Relaxed surfaces of Sr6Zn3Sn2In2Se16 (I213)

Miller indices refer to the conventional cell with roughly a = 14.8 Å. A slab's termination, or an adsorbate's site, needn't be the most stable one. Unless it was free, the lattice is the bulk crystal's, which may come from another functional.

A (411) slab (12 In, 96 Se, 12 Sn, 36 Sr and 18 Zn atoms), relaxed in r2SCAN+rVV10 with the first 80 atoms held:
174
Lattice="20.8951 0 0 -10.4476 22.1626 0 0 0 28.4105" pbc="T T F"
Se -1.995 11.942 11.842
Sr -2.612 8.681 11.853
Se 10.448 3.053 11.993
Se 15.671 3.121 12.017
Sr 2.48 8.494 11.985
Se 2.135 11.744 11.982
Sr 13.192 8.743 12.073
Zn 2.612 14.138 12.089
Se 10.607 15.111 12.238
Sr -2.612 19.621 12.254
In 9.915 11.207 12.545
Zn 1.261 20.973 12.479
Sn 4.716 0.12 12.561
Se 2.537 5.523 12.95
Se 5.543 7.807 12.894
Se -2.648 16.613 12.924
Sr -10.315 22.038 12.856
Sr 5.392 11.24 12.956
Se -6.9 16.453 12.958
Se 0.478 18.664 13.016
Se -1.645 5.651 13.066
Sn 5.224 21.564 13.069
Se 10.128 8.706 13.212
Zn -3.873 12.355 13.35
Se 7.219 16.001 13.277
Se 15.811 7.158 13.354
In 0 11.458 13.432
Se -5.702 19.886 13.449
Sr 13.059 2.542 13.546
Se 3.088 16.067 13.51
Se 12.411 5.801 13.597
Sr 8.004 2.304 13.714
Zn 7.836 8.024 13.711
Se 10.448 19.032 13.696
Se 5.224 19.173 13.746
Sr 18.115 2.621 13.827
Se 8.324 5.575 13.757
Sr 13.059 13.482 13.947
Se -0.14 8.922 13.977
Zn 9.097 14.733 14.191
Sn 0.508 5.045 14.302
In -4.691 16.132 14.286
Se 4.905 1.652 14.598
Sr -0.169 15.847 14.585
Sr 5.092 5.05 14.685
Se -3.579 10.275 14.701
Se 13.134 10.448 14.691
Se -2.576 21.539 14.665
Se 9.988 12.535 14.776
In 5.224 15.379 14.819
Se 1.676 21.642 14.793
Se 0.319 2.573 14.923
Se 3.26 9.824 15.019
Se 15.512 0.976 15.076
Sn 10.448 5.284 15.149
Zn 14.41 6.114 15.062
Se -4.765 13.697 15.187
Se 7.347 9.9 15.286
Sr 7.836 18.531 15.336
Se 8.452 21.792 15.325
Se 0 12.903 15.476
Se 5.224 12.971 15.5
Sr -7.968 18.344 15.468
Se -8.312 21.594 15.465
Zn 2.612 1.826 15.571
Sr 2.744 18.593 15.556
Se 10.607 2.798 15.721
Sr -2.612 7.308 15.736
Zn 1.261 8.661 15.962
Sn 15.163 9.97 16.044
In -0.533 21.057 16.027
Sr 10.58 9.726 16.338
Se 13.995 4.14 16.441
Se 18.247 4.301 16.406
Se 12.985 15.373 16.432
Se -4.904 17.657 16.377
Sr -5.055 21.09 16.438
Se 0.478 6.351 16.499
Se 8.802 15.501 16.549
Sn 5.224 9.252 16.552
Se 1.847 1.714 7.917
Se 18.292 2.579 8.087
Se 8.397 2.031 8.315
Se 12.823 1.984 8.597
Sr -2.855 21.125 8.903
In -0.434 1.459 9.014
Se 5.579 20.256 8.965
Sr 2.676 20.754 9.008
Sr -7.993 21.033 9.015
Se 7.855 6.057 9.372
Se 2.475 17.825 9.36
Sr 16.115 1.132 9.616
Se 3.363 6.773 9.596
Se -1.803 17.938 9.6
Se -5.301 19.505 9.607
Zn 7.399 3.715 9.735
In 10.428 1.671 9.838
Se 17.71 6.326 9.772
Se 9.964 21.097 9.788
Zn 13.211 3.871 9.85
Zn 18.747 4.13 9.873
Se 13.394 6.161 10.025
Se 12.359 17.922 10.043
Zn 7.72 20.197 9.986
Se 8.184 17.719 10.21
Sr 2.593 3.746 10.271
Se -0.095 21.28 10.407
Sr 13.181 14.668 10.546
In 5.617 6.315 10.698
Sr 7.646 14.399 10.74
Sr -2.655 14.749 10.672
Sn 0.422 17.428 10.718
Se 4.75 14.192 10.854
Se -0.465 2.976 11.203
Se 7.808 11.496 11.187
Sr 4.921 17.327 11.173
In 15.771 5.586 11.287
Sr 10.162 6.037 11.337
Se 6.927 0.406 11.404
Se 2.641 0.747 11.379
Se 5.655 3.746 11.437
Se 12.188 11.721 11.359
Se 0.324 14.971 11.417
Se -5.272 13.274 11.456
Zn -6.499 18.493 11.457
Se 13.69 0.031 11.604
Sn 10.339 17.622 11.59
Se 7.39 22.085 11.86
Se -0.304 18.471 16.54
Se 15.274 7.576 16.891
In 10.493 21.416 16.938
Se 7.265 3.575 16.974
Se 5.433 17.117 16.953
Se 3.094 3.647 17.114
Se 10.503 6.791 17.1
Se 4.964 6.878 17.107
Sr -2.406 12.237 17.051
Sr 2.644 12.294 17.09
Sr 7.623 12.388 17.113
Sr 13.194 1.06 17.238
In 16.177 3.205 17.206
Se 2.08 15.421 17.277
Zn -2.517 17.753 17.3
Se 10.263 18.803 17.347
Zn 8.938 1.995 17.357
Se -2.123 15.349 17.485
Zn 18.025 0.244 17.649
Sr 0.034 3.441 17.8
Sn 10.919 14.581 17.754
In 5.199 2.425 17.92
Sr -5.534 14.333 18.023
Se -5.195 11.309 18.156
Se 10.145 0.157 18.33
Se 2.812 20.162 18.32
Se 5.145 10.897 18.47
Se 10.458 12.233 18.503
Se 16.071 1.23 18.733
Zn 3.684 16.261 18.722
Se -7.28 19.387 18.716
Se 20.146 0.712 18.871
Sn 0.025 14.959 18.928
Zn 11.863 17.819 18.869
Sn 4.99 19.091 18.864
Se 7.247 20.066 18.87
Se -3.184 19.43 18.962
Se 5.297 0.31 19.084
Sr 8.168 17.161 19.065
Sn -5.249 17.952 19.137
Se 0.062 12.477 19.193
Sr -0.073 19.251 19.459
Se 10.943 15.938 19.963
Se -5.406 15.985 20.526
Se 4.886 17.162 20.538
Se 0.462 16.588 20.722

A (321) slab (12 In, 96 Se, 12 Sn, 36 Sr and 18 Zn atoms), relaxed in r2SCAN+rVV10 with the first 79 atoms held:
174
Lattice="12.7956 0 0 -4.2652 31.9178 0 0 0 29.6018" pbc="T T F"
Se 0.238 23.269 12.015
Sr 1.995 14.635 12.094
Se 3.919 11.936 12.343
Se 7.664 28.557 12.283
Se 3.919 31.379 12.339
Se 10.297 12.226 12.424
Se -1.127 15.732 12.399
Se 2.34 6.91 12.512
Zn 5.295 29.304 12.54
Se -2.499 31.163 12.549
Sn -0.207 6.729 12.606
Se 5.281 15.287 12.858
Sr 8.638 19.833 12.917
Sr -1.995 27.781 12.89
Se -1.036 19.867 13.045
Se 1.081 27.936 12.976
Se 1.766 3.348 13.091
Se 8.184 3.422 13.383
Zn -1.03 10.593 13.494
Se 2.34 17.481 13.703
Se 5.51 19.328 13.718
Sn -0.207 17.653 13.812
Sr 2.27 25.262 13.941
In 2.785 1.14 14.004
Se 5.287 1.14 14.004
Sn 9.152 1.14 14.004
Se 11.638 1.14 14.004
Zn 3.235 5.091 13.971
Zn 5.295 13.148 14.038
Se 3.138 22.092 14.016
Se 5.346 25.11 14.031
Se 5.51 5.973 14.104
Se 7.495 9.185 14.061
Sr 4.373 9.091 14.154
Se 1.245 10.036 14.191
Se 9.547 22.711 14.172
Se 8.768 16.877 14.419
Zn 3.235 19.654 14.548
In 6.18 16.983 14.608
Se 7.664 13.299 14.814
Sr 1.995 30.245 14.8
Se 11.76 6.286 14.907
Sr 8.638 6.414 14.942
Se -0.867 25.4 14.916
Se 1.081 14.21 15.005
Sr -0.108 22.084 15.041
Se 5.281 29.257 14.983
Sr 6.26 22.376 15.119
Sr 8.423 30.323 15.091
Sr 10.801 14.212 15.183
Zn -3.235 24.803 15.435
Sn 8.323 10.956 15.595
In 6.18 26.893 15.576
Se 8.768 27.11 15.579
Se -1.127 29.431 15.598
Sr -0.108 3.449 15.829
Se 10.871 10.947 15.798
In 1.915 11.98 15.777
Sr 6.26 3.236 16.042
Se 4.503 11.87 15.964
Se -0.867 17.157 16.231
Se 8.184 0.537 16.291
Se 3.138 4.333 16.348
Se 8.184 19.979 16.287
Se 1.766 0.827 16.373
Zn 9.56 17.905 16.489
Se 1.766 19.764 16.498
Se 2.34 27.428 16.461
Sn -0.207 27.247 16.554
Se 9.547 3.888 16.807
Sr 2.27 16.382 16.838
Sr 0.108 8.434 16.866
Se 5.346 16.537 16.925
Se 3.229 8.468 16.994
Se 1.766 23.866 17.04
Se 8.184 23.941 17.332
Zn -1.03 31.111 17.443
Se 6.606 6.082 17.651
Se 9.775 7.929 17.667
Se 7.22 20.633 7.732
Se 7.635 26.892 8.049
Se -0.197 23.385 8.202
Sr 3.974 26.146 8.39
Se -1.628 18.486 8.498
Se 6.698 24.697 8.484
Sr -1.835 25.946 8.459
Se 7.338 30.996 8.807
Se 1.073 26.828 8.879
Sn 8.859 19.266 9.083
Se 10.266 14.865 9.228
Se 2.203 1.538 9.386
Zn 7.506 22.269 9.45
Sr 4.395 31.338 9.378
Se -1.986 28.928 9.657
Zn -0.751 16.515 9.795
Sn 8.3 28.966 9.826
Se 1.18 31.065 9.805
Se 9.381 2.236 9.928
Se 1.14 12.493 9.93
Se 1.598 16.861 9.908
Sr -0.023 20.814 9.944
Zn 1.007 24.466 9.899
Se 5.277 4.499 9.982
Se 3.09 20.532 10.011
Sr 2.354 4.339 10.307
Se 9.685 21.521 10.338
Zn -1.3 31.425 10.313
In -1.183 13.078 10.367
Se 4.416 28.32 10.424
In 1.718 28.661 10.629
Se 7.531 17.872 10.737
Se 12.005 4.869 10.92
Se 3.344 24.636 10.917
Sr 12.401 1.377 10.964
Se 5.383 8.8 11.067
Sr 4.181 17.925 11.097
Se -3.22 25.615 11.091
Sr 6.351 2.006 11.23
Sr 2.19 9.937 11.18
Zn 9.576 4.22 11.254
Sr 8.487 9.393 11.289
Sr 6.539 25.704 11.395
In 6.043 6.356 11.51
Sn 3.982 22.235 11.541
Se -1.073 8.944 11.617
Se 8.677 6.452 11.672
Se 6.525 22.41 11.709
Sr 8.542 15.123 11.856
In -2.28 23.479 11.967
In 3.081 21.769 17.387
Zn 3.438 25.525 17.453
Sr 6.301 13.777 17.623
Sn 4.085 6.256 17.744
Se -1.241 21.876 17.887
Sr 4.428 29.808 17.928
Se 7.563 10.842 18.044
Se 0.871 11.178 18.067
Se 9.623 13.815 18.144
Se 5.444 26.628 18.124
Se 7.576 29.735 18.101
Se 1.301 30.566 18.072
Se 5.374 21.66 18.2
Se 0.172 5.525 18.313
Sr 6.564 18.889 18.423
Sn 9.019 21.642 18.378
Sr 8.766 26.685 18.522
In 10.357 5.608 18.608
Sr -0.517 19.155 18.572
Zn 7.636 8.306 18.707
Sn -4.066 31.832 18.734
Se -1.059 26.863 18.839
In 6.617 0.732 19.011
Se 12.164 2.219 19.016
Zn 9.573 2.598 19.036
Sr 2.403 2.938 19.037
Sr 4.525 10.491 18.963
Sr 10.66 11.004 18.962
Se 3.578 13.949 19.044
In -1.833 15.703 18.994
Se 9.495 17.831 18.999
Se 5.443 2.916 19.181
Se 0.532 16.314 19.654
Se -1.831 31.58 19.77
Se 8.924 0.421 19.936
Zn 1.22 6.934 19.932
Zn 1.46 13.977 19.957
Se 3.344 5.829 20.211
Se -0.331 8.641 20.513
Sr 6.57 5.554 20.626
Se 9.433 4.454 20.68
Se 6.462 8.568 20.668
Sn 1.19 10.696 20.693
Se -0.214 12.759 21.19
Se 3.331 10.216 21.679
